Relaxed surfaces of Ta5N6 (C2/m)

Miller indices refer to the conventional cell with roughly a = 5.3 Å, b = 9.2 Å, c = 5.3 Å, beta = 109.5°. A slab's termination, or an adsorbate's site, needn't be the most stable one. Unless it was free, the lattice is the bulk crystal's, which may come from another functional.

A (131) slab (30 N and 25 Ta atoms), relaxed in r2SCAN:
55
Lattice="6.8907 0 0 -2.69 8.1138 0 0 0 23.8634" pbc="T T F"
N 4.054 1.376 7.395
N 0.075 6.768 7.379
N 6.873 0.041 7.47
N 2.894 5.416 7.457
N 1.259 2.689 7.572
N -1.228 4.132 7.552
Ta 2.164 0.743 7.684
Ta 5.988 2.076 7.687
Ta 0.888 4.835 7.731
Ta 4.805 6.036 7.758
Ta 2.102 7.435 7.796
N 2.138 0.593 9.65
Ta 4.18 1.401 9.663
Ta 1.403 2.701 9.715
Ta 5.526 4.016 9.711
Ta 2.708 5.394 9.668
Ta 0.057 0.11 9.794
N -0.644 2.058 9.817
N 0.647 4.791 9.777
N 4.801 6.098 9.797
N 2.158 7.465 9.822
N 3.468 3.414 9.896
Ta 1.945 0.682 11.748
N 4.026 1.361 11.915
N 1.515 2.76 11.949
N -1.284 4.028 11.91
Ta 0.672 4.75 11.944
N 2.778 5.415 11.901
Ta -2.02 6.118 11.932
Ta 2.178 7.485 11.92
N 6.825 0.093 11.954
N 0.073 6.82 11.963
Ta 3.595 3.44 12.116
N 2.072 0.707 13.967
N 6.184 2.063 14.047
N 0.692 4.77 14.041
Ta 4.138 1.42 14.149
Ta 5.484 4.011 14.07
N -1.951 6.138 14.066
N 2.204 7.444 14.087
Ta 0.014 0.106 14.152
Ta 1.36 2.721 14.2
N 3.402 3.528 14.213
Ta 0.142 6.841 14.196
Ta 0.749 4.8 16.068
Ta -1.954 6.2 16.105
Ta 1.962 7.4 16.132
Ta -0.448 2.045 16.176
Ta 3.377 3.379 16.179
N 4.281 1.433 16.291
N 4.078 8.104 16.312
N -1.333 4.081 16.393
N -0.044 6.819 16.406
N 1.487 2.746 16.468
N 2.776 5.468 16.484

A (10-1) slab (30 N and 25 Ta atoms), relaxed in r2SCAN:
55
Lattice="6.1631 0 0 0 9.2552 0 0 0 23.6925" pbc="T T F"
N 3.044 0 7.165
N 0.029 0 7.31
N 3.137 2.968 7.489
N 3.137 6.287 7.489
N 6.062 2.941 7.575
N 6.062 6.314 7.575
Ta 4.588 1.41 7.704
Ta 1.585 1.516 7.687
Ta 4.579 4.628 7.689
Ta 1.585 7.739 7.687
Ta 4.588 7.846 7.704
Ta 3.009 0 9.56
N 1.477 4.628 9.64
N 4.568 1.543 9.682
N 1.547 1.621 9.72
Ta 6.084 3.125 9.71
Ta 3.122 3.25 9.662
Ta 3.122 6.006 9.662
Ta 6.084 6.13 9.71
N 1.547 7.635 9.72
N 4.568 7.712 9.682
N 4.684 4.628 9.907
N 3.175 0 11.773
Ta 1.555 1.399 11.846
Ta 4.637 1.627 11.846
N 3.006 3.052 11.812
Ta 1.555 4.628 11.846
N 3.006 6.203 11.812
Ta 4.637 7.628 11.846
Ta 1.555 7.856 11.846
N 6.099 0 11.92
N 0.105 3.052 11.881
N 0.105 6.203 11.881
N 4.589 4.628 13.786
N 4.706 1.543 14.011
N 1.563 1.621 13.972
Ta 3.189 3.125 13.983
Ta 6.152 3.25 14.03
Ta 6.152 6.006 14.03
Ta 3.189 6.13 13.983
N 1.563 7.635 13.972
N 4.706 7.712 14.011
Ta 0.101 0 14.133
N 1.634 4.628 14.052
Ta 4.686 1.41 15.989
Ta 1.525 1.516 16.006
Ta 4.694 4.628 16.004
Ta 1.525 7.739 16.006
Ta 4.686 7.846 15.989
N 3.212 2.941 16.118
N 3.212 6.314 16.118
N 6.136 2.968 16.204
N 6.136 6.287 16.204
N 3.082 0 16.382
N 0.067 0 16.528
